Relaxed structures from a DFT study of an O vacancy near the interface of amorphous Al2O3 on amorphous InGaZn4O7

They can include metastable forms and reference structures, such as a clean host or a free molecule. Learned potentials proposed many of the starting structures, and made any amorphous part.

A periodic cell (Al52Ga11In11O154Zn44), relaxed in r2SCAN:
272
Lattice="11 0 0 0 11 0 0 0 25.5228" pbc="T T T"
Al 3.616 1.36 0.077
Zn 0.601 1.405 0.284
Zn 3.217 4.343 0.315
O 8.579 7.784 0.289
O 5.272 4.15 0.389
Al 10.879 4.444 0.39
Zn 10.5 7.876 0.439
Zn 5.043 8.696 0.442
In 7.095 5.698 0.546
Zn 2.182 7.07 0.47
Ga 6.652 0.439 0.647
O 6.892 9.659 0.709
O 3.16 8.944 0.792
Zn 8.644 2.527 1.221
O 5.899 7.204 1.486
O 2.832 5.689 1.586
O 3.791 1.976 1.705
O 10.435 1.657 1.81
O 0.821 7.683 2.059
O 6.76 1.441 2.151
O 7.667 4.043 2.161
O 10.836 4.514 2.199
In 7.732 8.387 2.196
In 5.633 3.237 2.412
Zn 4.361 6.541 2.47
Zn 1.219 5.809 2.719
Zn 2.308 8.98 2.655
Zn 10.662 0.006 2.82
O 8.802 6.793 2.983
O 9.474 9.505 2.954
O 1.614 10.756 2.984
Ga 2.981 1.009 3.096
Zn 0.312 2.822 3.213
O 4.79 4.921 3.425
Zn 10.424 7.808 3.553
In 8.921 4.845 3.678
O 3.715 7.972 3.652
O 6.896 9.577 3.688
O 4.363 0.012 3.777
Zn 6.295 0.588 3.835
O 2.119 2.475 3.886
O 5.353 2.506 4.477
O 1.881 5.503 4.543
Zn 5.197 8.997 4.459
Ga 8.623 10.047 4.617
O 10.272 0.215 4.826
O 10.171 3.376 4.75
In 3.361 3.892 4.775
O 0.871 8.395 4.826
Zn 5.7 5.8 4.909
Zn 2.555 7.33 5.115
O 7.633 0.472 5.343
O 7.509 5.017 5.298
O 9.936 6.258 5.289
Zn 0.954 10.336 5.32
Zn 4.328 0.659 5.646
O 6.357 7.425 5.615
O 8.93 8.673 5.81
Zn 9.432 1.632 5.899
In 0.338 4.806 5.858
Ga 8.14 6.883 5.924
O 2.475 0.298 6.142
In 6.443 3.28 6.204
O 4.63 4.695 6.171
O 4.983 9.817 6.219
In 10.747 7.922 6.63
O 1.861 3.597 6.693
O 3.289 7.736 6.841
Zn 6.623 10.819 6.892
Zn 1.545 1.667 7.019
O 5.429 1.49 7.075
O 8.211 2.492 7.141
Zn 5.396 8.187 7.257
Zn 2.951 9.652 7.314
O 0.816 9.532 7.372
O 0.63 6.181 7.526
O 10.738 1.507 7.593
O 8.735 6.931 7.777
Zn 4.709 5.139 8.043
Zn 2.398 6.818 8.246
O 6.273 4.052 8.252
O 6.741 9.611 8.39
Zn 9.725 2.884 8.527
Zn 4.254 1.192 8.575
Ga 2.007 3.85 8.552
O 5.618 6.784 8.559
Zn 0.092 10.839 8.593
Zn 7.002 2.334 8.766
Zn 7.336 5.646 8.844
O 2.601 2.134 8.911
O 3.874 10.311 8.925
Zn 10.273 5.739 8.978
O 3.144 5.125 9.182
In 8.326 8.53 9.169
O 8.824 4.482 9.333
O 0.423 3.987 9.435
O 9.559 10.136 9.646
O 5.712 1.38 9.937
O 2.408 7.717 9.887
O 8.581 2.042 10.042
Zn 5.699 10.23 10.046
O 1.187 10.958 10.225
O 10.465 7.147 10.292
O 7.55 7.079 10.448
Zn 5.548 7.283 10.412
In 2.867 9.607 10.672
Ga 8.602 0.37 10.769
In 2.158 1.684 10.965
Ga 8.446 3.669 11.078
Ga 1.112 7.255 11.07
Zn 3.497 5.098 11.224
O 6.628 3.893 11.338
O 4.79 8.853 11.253
O 7.238 10.303 11.256
Ga 5.444 2.463 11.379
Zn 0.444 4.376 11.381
Zn 10.813 9.97 11.369
O 3.746 3.176 11.588
Zn 9.011 6.934 11.737
O 3.474 0.303 11.823
O 9.636 4.904 11.822
O 4.966 6.124 11.948
O 1.73 5.753 12.043
O 1.218 8.818 12.043
O 9.797 0.407 12.151
O 0.757 2.634 12.169
O 9.421 8.637 12.657
Zn 6.5 5.286 12.757
O 8.458 2.604 12.852
Zn 4.747 7.826 12.958
Zn 7.773 9.582 12.953
O 5.657 1.575 13.102
Ga 10.192 1.958 13.117
Al 4.138 0.514 13.407
O 8.041 6.201 13.579
Zn 0.041 8.585 13.669
Zn 9.698 5.23 13.762
O 3.026 7.516 13.853
Zn 4.295 3.263 13.955
Al 2.003 6.059 13.982
O 6.39 8.299 14.041
Ga 7.121 2.376 14.082
Zn 1.59 2.614 14.128
O 2.713 4.406 14.192
O 0.213 6.648 14.153
O 3.234 1.634 14.323
O 10.525 3.649 14.348
O 6.181 4.024 14.301
O 4.263 9.958 14.32
O 0.195 1.174 14.403
O 7.255 10.646 14.544
Al 7.635 7.305 14.918
Al 2.888 8.892 14.925
O 1.264 9.58 14.853
Al 5.854 9.726 15.164
Al 0.374 10.943 15.561
O 7.817 1.855 15.736
O 9.133 7.735 15.832
Al 8.183 0.15 15.934
O 4.357 5.692 15.921
O 1.801 6.022 15.924
Al 5.873 4.721 16.011
Al 0.13 6.707 15.977
O 9.734 10.336 15.992
Al 10.762 3.694 16.065
Al 2.952 4.44 16.074
O 1.508 3.22 16.214
O 4.581 3.232 16.15
O 6.908 6.295 16.166
O 10.097 5.343 16.469
O 5.338 0.11 16.557
O 3.208 8.391 16.581
O 6.553 8.881 16.564
O 0.918 0.518 17.048
O 7.347 4.086 16.993
Al 9.717 8.891 17.041
Al 4.818 1.75 17.069
O 0.326 8.134 17.078
O 9.857 2.792 17.212
Al 8.517 5.362 17.349
Al 3.517 6.506 17.331
Al 1.645 1.974 17.499
Al 7.965 2.459 17.511
O 7.791 0.019 17.701
Al 6.465 7.442 17.675
O 3.041 4.77 17.841
Al 1.904 8.61 17.801
O 3.298 1.438 17.946
Al 6.169 10.225 17.884
O 6.155 2.211 18.193
O 5.084 6.504 18.295
O 7.892 6.652 18.438
O 2.467 7.197 18.626
O 9.404 9.302 18.761
O 1.12 2.957 18.864
O 5.979 8.794 18.87
O 2.074 9.975 18.855
O 9.206 4.585 18.968
O 8.775 1.897 19.105
Al 10.206 3.055 19.07
Al 8.933 0.114 19.294
Al 3.208 0.262 19.274
Al 2.518 4.205 19.384
O 4.913 10.833 19.585
Al 5.777 3.109 19.655
O 3.986 3.197 19.923
Al 8.137 5.599 19.907
O 6.501 4.745 19.985
Al 5.216 6.009 19.983
O 1.196 5.27 20.103
O 0.597 8.28 20.204
Al 9.841 8.323 20.212
O 10.588 0.258 20.301
Al 2.032 6.968 20.334
Al 4.926 8.862 20.304
Al 1.045 10.068 20.453
O 3.634 5.668 20.607
O 7.677 10.806 20.556
O 2.284 0.438 20.765
O 9.048 6.841 20.762
O 10.578 3.016 20.895
O 5.849 7.339 20.927
O 3.249 8.472 20.916
Al 6.048 0.345 21.045
O 5.859 2.094 21.066
Al 0.716 4.236 21.421
Al 10.691 1.46 21.716
Al 4.127 2.72 21.689
O 9.506 9.241 21.667
O 5.455 9.691 21.805
O 2.421 3.597 21.937
O 1.955 6.678 22.15
Al 8.391 10.504 22.206
O 0.93 10.028 22.37
Al 3.497 5.478 22.483
Al 8.941 6.799 22.544
Al 2.308 0.341 22.555
O 4.019 1.086 22.564
O 9.166 1.159 22.58
O 8.558 5.119 22.63
O 4.787 4.16 22.665
Al 5.865 7.902 22.651
Al 2.959 8.151 22.718
O 6.751 0.353 22.915
O 1.057 1.663 22.978
O 0.378 4.615 23.079
O 4.363 7.04 23.061
O 7.527 7.631 23.204
O 10.457 7.388 23.26
Al 10.531 9.227 23.32
Al 5.037 10.62 23.449
O 3.248 9.892 23.483
Al 7.829 1.545 23.689
Al 1.763 3.426 23.689
Al 0.934 6.292 23.66
O 6.976 3.087 23.872
O 8.826 9.865 23.865
Al 8.22 4.38 24.112
O 2.599 5.135 24.077
Al 5.256 3.526 24.235
O 1.989 7.853 24.247
O 5.789 9.03 24.156
O 3.569 2.757 24.527
Al 7.655 8.815 24.661
O 0.255 9.506 25.016
Al 2.067 9.596 24.979
O 5.081 0.5 25.111
O 9.405 3.75 25.251
O 2.168 0.393 25.378
O 8.101 1.206 25.368
O 1.143 3.273 25.424
O 0.331 6.065 25.399

A periodic cell (Al52Ga11In11O154Zn44), relaxed in r2SCAN:
272
Lattice="11 0 0 0 11 0 0 0 25.5228" pbc="T T T"
Al 3.663 1.42 0.048
Zn 3.639 4.406 0.126
Zn 0.582 1.393 0.277
Al 10.538 4.62 0.336
O 8.684 7.843 0.258
Zn 2.205 7.025 0.436
Zn 5.117 8.672 0.407
Ga 6.621 0.457 0.531
O 5.464 4.062 0.625
Zn 10.542 7.925 0.62
O 6.935 9.672 0.575
O 3.244 8.926 0.787
O 5.943 7.176 1.381
O 2.941 5.627 1.454
Zn 8.615 2.206 1.554
O 3.927 1.859 1.712
O 10.473 1.555 1.859
O 6.803 1.274 2.136
O 10.818 4.493 2.124
O 0.932 7.628 2.077
In 7.734 8.223 2.12
O 7.851 3.709 2.423
Zn 4.476 6.449 2.403
In 5.761 3.196 2.491
Zn 1.321 5.68 2.612
Zn 2.432 8.917 2.678
Zn 10.756 10.895 2.84
O 9.523 9.43 2.914
O 8.909 6.761 3.011
O 1.694 10.676 3.015
Ga 3.053 0.953 3.069
Zn 0.345 2.81 3.183
O 4.843 4.903 3.485
Zn 10.502 7.758 3.57
O 3.798 7.868 3.646
O 6.948 9.427 3.641
In 8.975 4.821 3.719
Zn 6.326 0.406 3.779
O 2.163 2.432 3.832
O 4.401 10.921 3.792
O 5.331 2.445 4.522
O 1.915 5.442 4.485
Zn 5.253 8.906 4.486
Ga 8.664 9.949 4.573
O 10.313 0.139 4.832
O 10.256 3.338 4.76
In 3.412 3.839 4.751
O 0.933 8.353 4.837
Zn 5.711 5.794 4.959
Zn 2.609 7.254 5.09
O 7.657 0.374 5.292
O 7.54 5.01 5.342
O 9.98 6.216 5.344
Zn 1.031 10.306 5.309
Zn 4.398 0.657 5.632
O 6.391 7.402 5.673
O 8.97 8.629 5.831
Zn 9.467 1.575 5.869
In 0.402 4.778 5.852
Ga 8.178 6.844 5.955
O 2.535 0.294 6.154
In 6.468 3.263 6.203
O 4.642 4.65 6.2
O 5.018 9.786 6.227
In 10.806 7.9 6.626
O 1.902 3.568 6.705
O 3.315 7.704 6.83
Zn 6.674 10.771 6.876
Zn 1.562 1.646 7.007
O 5.498 1.449 7.115
O 8.235 2.432 7.112
Zn 5.42 8.163 7.286
Zn 3.004 9.631 7.295
O 0.859 9.515 7.386
O 0.681 6.158 7.54
O 10.763 1.487 7.598
O 8.75 6.896 7.812
Zn 4.73 5.095 8.062
O 6.308 4.021 8.265
Zn 2.439 6.816 8.26
O 6.775 9.6 8.416
Zn 9.715 2.856 8.506
Zn 4.26 1.164 8.566
Ga 2.021 3.839 8.558
O 5.613 6.757 8.59
Zn 0.108 10.818 8.591
Zn 6.995 2.268 8.736
O 2.635 2.135 8.947
Zn 7.344 5.631 8.854
O 3.899 10.285 8.934
Zn 10.288 5.728 8.954
O 3.158 5.113 9.203
In 8.364 8.509 9.175
O 8.847 4.464 9.329
O 0.439 3.973 9.446
O 9.573 10.133 9.676
O 2.431 7.715 9.909
O 5.7 1.371 9.957
O 8.569 2.027 10.039
Zn 5.724 10.227 10.057
O 1.202 10.965 10.232
O 10.463 7.146 10.278
Zn 5.544 7.298 10.426
O 7.544 7.078 10.464
In 2.88 9.619 10.681
Ga 8.604 0.366 10.795
In 2.15 1.702 10.979
Ga 8.441 3.672 11.057
Ga 1.106 7.269 11.062
Zn 3.483 5.124 11.221
O 6.626 3.91 11.343
O 4.798 8.867 11.285
O 7.234 10.32 11.305
Ga 5.444 2.478 11.372
Zn 0.423 4.401 11.372
Zn 10.833 10.003 11.376
O 3.756 3.206 11.658
Zn 9.012 6.943 11.731
O 9.614 4.928 11.83
O 3.453 0.322 11.854
O 4.944 6.145 11.966
O 1.708 5.772 12.06
O 1.2 8.82 12.054
O 9.81 0.422 12.174
O 0.761 2.672 12.19
Zn 6.495 5.318 12.738
O 9.384 8.625 12.685
O 8.455 2.62 12.836
Zn 4.73 7.84 12.986
Zn 7.74 9.575 12.998
O 5.647 1.611 13.112
Ga 10.191 1.993 13.12
Al 4.136 0.533 13.43
O 8.003 6.207 13.626
Zn 0.014 8.577 13.67
Zn 9.668 5.266 13.766
Zn 4.269 3.307 13.884
O 2.999 7.527 13.871
Al 1.982 6.076 13.982
Ga 7.103 2.447 14.055
Zn 1.599 2.649 14.146
O 2.691 4.439 14.222
O 0.211 6.651 14.217
O 6.322 8.27 14.153
O 6.168 4.083 14.305
O 4.23 9.964 14.325
O 0.215 1.236 14.405
O 3.244 1.651 14.373
O 10.475 3.693 14.374
O 7.181 10.612 14.576
O 1.229 9.605 14.846
Al 2.854 8.916 14.92
Al 7.597 7.293 14.967
Al 5.786 9.718 15.249
Al 0.346 10.979 15.532
O 7.766 1.895 15.704
O 9.086 7.782 15.826
Al 8.112 0.193 15.915
O 9.683 10.407 15.91
Al 5.864 4.752 16.021
O 4.366 5.736 15.976
O 1.821 6.039 15.999
Al 0.15 6.705 16.038
O 4.531 3.285 16.091
Al 10.699 3.75 16.087
Al 2.958 4.448 16.092
O 1.453 3.264 16.23
O 6.931 6.343 16.305
O 5.27 0.119 16.532
O 10.055 5.4 16.564
O 3.188 8.422 16.579
O 6.445 8.933 16.716
Al 4.717 1.757 16.932
Al 9.722 8.964 16.928
O 7.32 4.117 17.007
O 0.834 0.497 17.066
O 0.316 8.189 17.072
O 9.808 2.808 17.212
Al 3.47 6.536 17.337
Al 8.424 5.426 17.441
Al 1.542 1.981 17.471
Al 7.893 2.477 17.492
O 7.722 0.116 17.682
Al 6.412 7.523 17.823
Al 1.91 8.672 17.804
O 3.215 1.514 17.863
O 3.074 4.746 17.888
Al 6.065 10.336 17.984
O 6.032 2.287 18.07
O 5.004 6.604 18.393
O 2.397 7.216 18.613
O 9.377 9.38 18.621
O 7.772 6.652 18.65
O 2.188 10.037 18.843
O 1.025 2.955 18.857
O 9.135 4.599 19.013
O 8.71 1.946 19.104
Al 10.13 3.079 19.061
O 5.91 8.9 19.055
Al 8.906 0.17 19.216
Al 3.262 0.391 19.251
O 5.035 0.242 19.392
Al 2.374 4.187 19.361
Al 5.462 3.027 19.515
O 3.738 3.026 20.022
Al 5.096 6 20.034
Al 9.908 8.38 19.969
O 6.2 4.598 20.066
O 1.091 5.297 20.053
Al 8.248 5.64 20.105
O 0.638 8.403 20.137
O 10.6 0.256 20.216
Al 2.001 6.977 20.324
Al 1.089 10.141 20.393
Al 4.969 8.738 20.539
O 7.685 10.911 20.5
O 3.493 5.649 20.601
O 9.421 6.832 20.68
O 2.316 0.452 20.769
Al 6.075 0.476 20.944
O 10.525 3.022 20.922
O 6.015 2.28 21.043
O 3.255 8.401 20.975
O 5.809 7.229 21.141
Al 0.528 4.38 21.414
O 9.248 9.145 21.426
Al 10.769 1.415 21.661
O 5.285 10.033 21.651
Al 3.836 2.79 21.826
O 7.925 5.118 21.816
Al 6.523 3.875 21.898
O 2.201 3.761 22.047
O 1.813 6.695 22.141
Al 8.383 10.529 22.128
Al 9.118 7.567 22.259
O 0.831 10.149 22.372
O 4.801 4.179 22.457
Al 3.302 5.418 22.493
Al 2.319 0.351 22.577
O 9.308 1.042 22.56
O 3.946 1.209 22.605
O 10.654 4.972 22.835
Al 2.925 8.131 22.758
O 6.83 0.393 22.895
O 1.084 1.682 22.929
Al 5.911 7.342 23.006
O 7.654 3.195 23.142
O 4.199 6.894 23.146
O 7.673 7.573 23.181
Al 8.912 4.515 23.27
O 10.514 7.675 23.279
Al 5.071 10.598 23.372
O 3.234 9.903 23.454
Al 7.98 1.573 23.626
Al 10.674 9.435 23.59
Al 0.804 6.422 23.679
O 8.897 9.848 23.774
Al 1.677 3.309 23.853
O 2.269 5.126 24.042
O 5.809 8.917 23.995
O 1.937 7.931 24.263
Al 7.728 8.8 24.639
O 3.156 2.809 24.67
O 5.059 0.462 25.016
O 8.967 4.645 25.018
O 0.409 3.227 25.114
Al 2.158 9.648 25.07
O 0.333 9.656 25.215
O 8.055 1.394 25.333
In 6.656 5.567 25.315
O 2.203 0.428 25.405
O 0.278 6.16 25.394

A periodic cell (Al52Ga11In11O154Zn44, charge +1, net moment 1 μB), relaxed in r2SCAN:
272
Lattice="11 0 0 0 11 0 0 0 25.5228" pbc="T T T"
Al 3.637 1.463 0.103
O 8.6 7.748 0.239
Zn 0.549 1.418 0.254
Al 10.621 4.645 0.347
Zn 2.221 7.005 0.364
Zn 5.063 8.657 0.458
Ga 6.622 0.477 0.577
O 5.702 4.317 0.593
Zn 10.496 7.903 0.642
O 6.99 9.712 0.663
O 3.189 8.909 0.783
In 7.425 5.525 0.909
O 5.981 7.2 1.348
O 3.015 5.633 1.376
Zn 8.64 2.152 1.576
O 3.962 1.937 1.742
O 10.471 1.518 1.864
O 10.863 4.495 2.117
O 0.903 7.582 2.093
O 6.839 1.323 2.165
In 7.744 8.353 2.176
O 7.871 3.78 2.264
In 5.713 3.201 2.44
Zn 4.496 6.462 2.389
Zn 1.424 5.639 2.578
O 8.465 6.426 2.568
Zn 2.423 8.896 2.689
Zn 10.78 10.834 2.825
O 9.593 9.268 2.967
O 1.723 10.676 2.99
Ga 3.074 0.965 3.095
Zn 0.366 2.791 3.185
O 4.876 4.907 3.459
Zn 10.64 7.713 3.646
O 3.85 7.893 3.615
In 8.98 4.778 3.749
O 7.005 9.535 3.692
O 2.183 2.441 3.834
O 4.447 10.959 3.788
Zn 6.365 0.548 3.881
O 5.451 2.463 4.491
O 1.978 5.474 4.457
Zn 5.275 8.968 4.478
Ga 8.704 9.982 4.627
O 10.329 0.135 4.789
O 10.266 3.344 4.753
In 3.431 3.849 4.776
Zn 5.756 5.801 4.938
O 1.038 8.402 4.89
O 10 6.329 5.003
Zn 2.691 7.272 5.1
Zn 1.071 10.353 5.313
O 7.72 0.415 5.361
O 7.598 5.04 5.37
O 6.418 7.436 5.616
Zn 4.41 0.657 5.655
In 0.421 4.842 5.785
Zn 9.488 1.582 5.896
O 9.006 8.65 5.864
Ga 8.189 6.882 5.955
O 2.557 0.328 6.142
In 6.498 3.276 6.231
O 4.697 4.667 6.18
O 5.045 9.808 6.229
O 1.93 3.609 6.669
In 10.848 7.99 6.662
O 3.365 7.721 6.842
Zn 6.69 10.796 6.917
Zn 1.582 1.686 6.989
O 5.505 1.468 7.104
O 8.259 2.467 7.136
Zn 5.451 8.173 7.274
Zn 3.026 9.651 7.308
O 0.91 9.584 7.405
O 0.655 6.195 7.452
O 10.781 1.505 7.572
O 8.8 6.873 7.767
Zn 4.74 5.107 8.054
Zn 2.445 6.818 8.234
O 6.302 4.018 8.286
O 6.797 9.572 8.406
Zn 9.748 2.887 8.502
Ga 2.034 3.852 8.531
Zn 4.277 1.196 8.57
O 5.65 6.756 8.565
Zn 0.127 10.867 8.61
Zn 7.032 2.286 8.762
O 2.638 2.15 8.939
Zn 7.351 5.625 8.858
Zn 10.295 5.727 8.924
O 3.921 10.311 8.936
O 3.162 5.131 9.183
In 8.404 8.5 9.166
O 8.849 4.475 9.34
O 0.449 4.007 9.414
O 9.597 10.138 9.668
O 2.419 7.732 9.872
O 5.723 1.375 9.951
O 8.613 2.033 10.044
Zn 5.733 10.219 10.04
O 10.473 7.148 10.243
O 1.21 10.979 10.248
O 7.568 7.077 10.447
Zn 5.571 7.298 10.405
In 2.888 9.623 10.669
Ga 8.619 0.364 10.779
In 2.167 1.71 10.979
Ga 1.115 7.264 11.038
Ga 8.459 3.674 11.063
Zn 3.492 5.126 11.201
O 4.801 8.856 11.265
O 7.246 10.314 11.275
Ga 5.455 2.474 11.368
O 6.642 3.899 11.356
Zn 0.448 4.396 11.353
Zn 10.847 9.999 11.381
O 3.768 3.21 11.666
Zn 9.033 6.912 11.714
O 9.646 4.921 11.826
O 3.462 0.322 11.852
O 4.961 6.133 11.939
O 1.219 8.808 12.042
O 1.724 5.773 12.052
O 9.794 0.394 12.191
O 0.76 2.666 12.185
Zn 6.495 5.308 12.745
O 9.414 8.588 12.672
O 8.466 2.625 12.838
Zn 4.726 7.819 12.949
Zn 7.788 9.558 12.944
O 5.65 1.601 13.105
Ga 10.196 1.977 13.108
Al 4.142 0.532 13.426
O 8.02 6.166 13.62
Zn 0.043 8.541 13.654
Zn 9.688 5.23 13.76
Zn 4.253 3.305 13.862
O 3.022 7.503 13.882
Ga 7.096 2.451 14.034
Al 1.985 6.064 13.987
Zn 1.59 2.633 14.149
O 6.363 8.242 14.088
O 2.671 4.418 14.24
O 0.217 6.62 14.219
O 6.137 4.064 14.318
O 4.258 9.951 14.308
O 0.214 1.213 14.399
O 3.251 1.643 14.385
O 10.482 3.662 14.394
O 7.223 10.622 14.522
O 1.255 9.579 14.825
Al 2.879 8.902 14.915
Al 7.624 7.262 14.95
Al 5.848 9.68 15.138
Al 0.372 10.944 15.506
O 7.766 1.911 15.687
Al 8.19 0.223 15.826
O 9.131 7.725 15.819
O 9.709 10.366 15.879
Al 5.835 4.712 16.038
O 4.342 5.703 15.964
O 1.809 6.045 16.024
Al 0.106 6.695 16.039
Al 10.687 3.714 16.107
Al 2.945 4.424 16.105
O 4.526 3.248 16.16
O 1.448 3.237 16.253
O 6.938 6.285 16.273
O 5.284 0.082 16.527
O 10.042 5.357 16.588
O 3.181 8.431 16.588
O 6.59 8.886 16.587
Al 9.706 8.944 16.93
O 0.859 0.462 17.041
Al 4.7 1.708 16.975
O 7.246 4.058 17.105
O 0.302 8.184 17.082
O 9.783 2.775 17.238
Al 3.421 6.539 17.304
Al 1.542 1.945 17.476
Al 7.873 2.403 17.518
Al 8.409 5.362 17.46
O 7.784 0.162 17.616
Al 6.418 7.483 17.745
Al 1.884 8.686 17.798
Al 6.229 10.252 17.776
O 3.213 1.461 17.934
O 3.049 4.749 17.898
O 5.986 2.14 18.186
O 4.986 6.612 18.315
O 7.755 6.631 18.621
O 2.383 7.235 18.622
O 9.303 9.357 18.624
O 1.009 2.918 18.864
O 5.889 8.954 18.884
O 2.08 10.031 18.89
O 8.682 1.933 19.148
Al 10.105 3.054 19.091
O 9.111 4.576 19.059
Al 8.863 0.16 19.265
Al 3.127 0.381 19.345
Al 2.337 4.153 19.34
Al 5.47 3.091 19.537
O 4.771 10.988 19.827
O 3.74 3.085 20.04
Al 5.077 6.107 19.983
Al 9.813 8.349 19.986
O 6.208 4.676 20.089
O 1.103 5.265 20.089
Al 8.168 5.621 20.11
O 0.545 8.358 20.175
O 10.503 0.197 20.261
Al 1.961 6.983 20.318
Al 4.858 9.025 20.342
Al 1.002 10.088 20.437
O 7.579 10.947 20.522
O 3.512 5.744 20.638
O 9.318 6.821 20.71
O 2.118 0.516 20.809
O 5.755 7.416 20.932
O 10.541 2.974 20.953
O 3.176 8.572 20.957
Al 5.992 0.502 21.116
O 5.975 2.342 21.09
Al 0.547 4.328 21.444
O 9.099 9.116 21.427
Al 10.779 1.365 21.701
Al 3.873 2.831 21.841
O 7.904 5.163 21.884
O 5.458 9.74 21.877
Al 6.516 3.932 21.952
O 2.215 3.742 22.085
O 1.809 6.752 22.138
Al 8.327 10.539 22.13
Al 8.942 7.55 22.285
O 0.755 10.14 22.413
O 3.994 1.165 22.523
O 4.81 4.243 22.512
Al 3.373 5.536 22.494
Al 2.284 0.37 22.591
O 9.283 1.024 22.589
Al 5.782 7.932 22.669
Al 2.872 8.22 22.724
O 6.761 0.47 22.909
O 10.671 4.957 22.861
O 1.081 1.676 23.018
O 4.253 7.082 23.088
O 7.668 3.236 23.194
O 7.457 7.554 23.216
Al 8.922 4.546 23.295
O 10.387 7.65 23.278
O 3.196 9.971 23.489
Al 5.028 10.646 23.482
Al 7.966 1.6 23.641
Al 0.768 6.475 23.637
Al 10.592 9.408 23.619
O 8.801 9.814 23.78
Al 1.749 3.363 23.879
O 2.361 5.198 24.036
O 1.871 7.994 24.227
O 5.775 9.047 24.17
O 3.243 2.855 24.677
Al 7.63 8.787 24.683
O 5.046 0.53 25.082
O 0.45 3.269 25.11
O 8.985 4.757 25.07
Al 2.095 9.675 25.098
O 0.259 9.659 25.246
O 8.049 1.398 25.34
O 0.303 6.19 25.368
O 2.19 0.455 25.473
Zn 3.882 4.523 25.518
